Relaxed structures: Fe(110) on N-ended TaN(0001) (tungsten carbide structure)

The metal film is strained to fit the substrate, and the learned potential PET-MAD placed it. DFT then relaxed the substrate's upper half and the film's two nearest planes, with the rest of the film rigid.

The substrate's slab alone (33 N and 33 Ta atoms), relaxed in r2SCAN+rVV10:
66
Lattice="-4.3947 2.5373 0 -5.8597 -15.2238 0 0 0 25.1917" pbc="T T F"
Ta -7.32 -12.69 5.5
Ta -8.785 -10.152 5.5
Ta -5.855 -10.152 5.5
Ta -7.32 -7.615 5.5
Ta -4.39 -7.615 5.5
Ta -5.855 -5.078 5.5
Ta -2.925 -5.078 5.5
Ta -4.39 -2.54 5.5
Ta -1.46 -2.54 5.5
Ta -2.925 -0.003 5.5
Ta -4.39 2.534 5.5
N -5.86 -13.531 6.962
N -7.325 -10.994 6.962
N -4.395 -10.994 6.962
N -5.86 -8.457 6.962
N -7.325 -5.92 6.962
N -4.395 -5.92 6.962
N -5.86 -3.382 6.962
N -2.93 -3.382 6.962
N -4.395 -0.845 6.962
N -1.465 -0.845 6.962
N -2.93 1.692 6.962
Ta -7.325 -12.686 8.377
Ta -8.79 -10.149 8.377
Ta -5.86 -10.149 8.377
Ta -7.325 -7.612 8.377
Ta -4.395 -7.612 8.377
Ta -5.86 -5.075 8.377
Ta -2.93 -5.075 8.377
Ta -4.395 -2.537 8.377
Ta -1.465 -2.537 8.377
Ta -2.93 0 8.377
Ta 0 0 8.377
N -5.86 -13.532 9.773
N -7.325 -10.995 9.773
N -4.395 -10.995 9.773
N -5.86 -8.457 9.773
N -7.325 -5.92 9.773
N -4.395 -5.92 9.773
N -5.86 -3.383 9.773
N -2.93 -3.383 9.773
N -4.395 -0.846 9.773
N -1.465 -0.846 9.773
N -2.93 1.692 9.773
Ta -10.252 -12.686 11.346
Ta -7.322 -12.686 11.346
Ta -8.787 -10.149 11.346
Ta -5.857 -10.149 11.346
Ta -7.322 -7.611 11.346
Ta -4.392 -7.611 11.346
Ta -5.857 -5.074 11.346
Ta -2.927 -5.074 11.346
Ta -4.392 -2.537 11.346
Ta -1.462 -2.537 11.346
Ta -2.927 0.001 11.346
N -8.785 -13.532 12.383
N -5.855 -13.532 12.383
N -7.32 -10.995 12.383
N -4.39 -10.995 12.383
N -5.855 -8.458 12.383
N -7.32 -5.92 12.383
N -4.39 -5.92 12.383
N -5.855 -3.383 12.383
N -2.925 -3.383 12.383
N -4.39 -0.846 12.383
N -1.46 -0.846 12.383

The strained film alone (56 Fe atoms), relaxed in r2SCAN+rVV10:
56
Lattice="-4.3947 2.5373 0 -5.8597 -15.2238 0 0 0 25.1917" pbc="T T F"
Fe -7.448 -13.005 14.753
Fe -9.645 -11.736 14.753
Fe -5.669 -11.374 14.753
Fe -7.866 -10.105 14.753
Fe -3.89 -9.743 14.753
Fe -6.087 -8.474 14.753
Fe -4.308 -6.843 14.753
Fe -6.506 -5.574 14.753
Fe -2.53 -5.212 14.753
Fe -4.727 -3.943 14.753
Fe -2.948 -2.312 14.753
Fe -5.146 -1.043 14.753
Fe -1.169 -0.681 14.753
Fe -3.367 0.588 14.753
Fe -5.462 -12.827 16.718
Fe -7.659 -11.558 16.718
Fe -5.88 -9.927 16.718
Fe -8.078 -8.659 16.718
Fe -4.102 -8.296 16.718
Fe -6.299 -7.027 16.718
Fe -4.52 -5.396 16.718
Fe -6.718 -4.128 16.718
Fe -2.741 -3.765 16.718
Fe -4.939 -2.497 16.718
Fe -0.962 -2.134 16.718
Fe -3.16 -0.865 16.718
Fe -1.381 0.766 16.718
Fe -3.578 2.034 16.718
Fe -7.473 -13.014 18.729
Fe -9.671 -11.745 18.729
Fe -5.694 -11.383 18.729
Fe -7.892 -10.114 18.729
Fe -3.915 -9.752 18.729
Fe -6.113 -8.483 18.729
Fe -4.334 -6.852 18.729
Fe -6.531 -5.583 18.729
Fe -2.555 -5.221 18.729
Fe -4.753 -3.952 18.729
Fe -2.974 -2.321 18.729
Fe -5.171 -1.053 18.729
Fe -1.195 -0.69 18.729
Fe -3.392 0.579 18.729
Fe -5.485 -12.833 20.748
Fe -7.682 -11.564 20.748
Fe -5.904 -9.933 20.748
Fe -8.101 -8.664 20.748
Fe -4.125 -8.302 20.748
Fe -6.322 -7.033 20.748
Fe -4.543 -5.402 20.748
Fe -6.741 -4.134 20.748
Fe -2.764 -3.771 20.748
Fe -4.962 -2.502 20.748
Fe -0.986 -2.14 20.748
Fe -3.183 -0.871 20.748
Fe -1.404 0.76 20.748
Fe -3.602 2.028 20.748
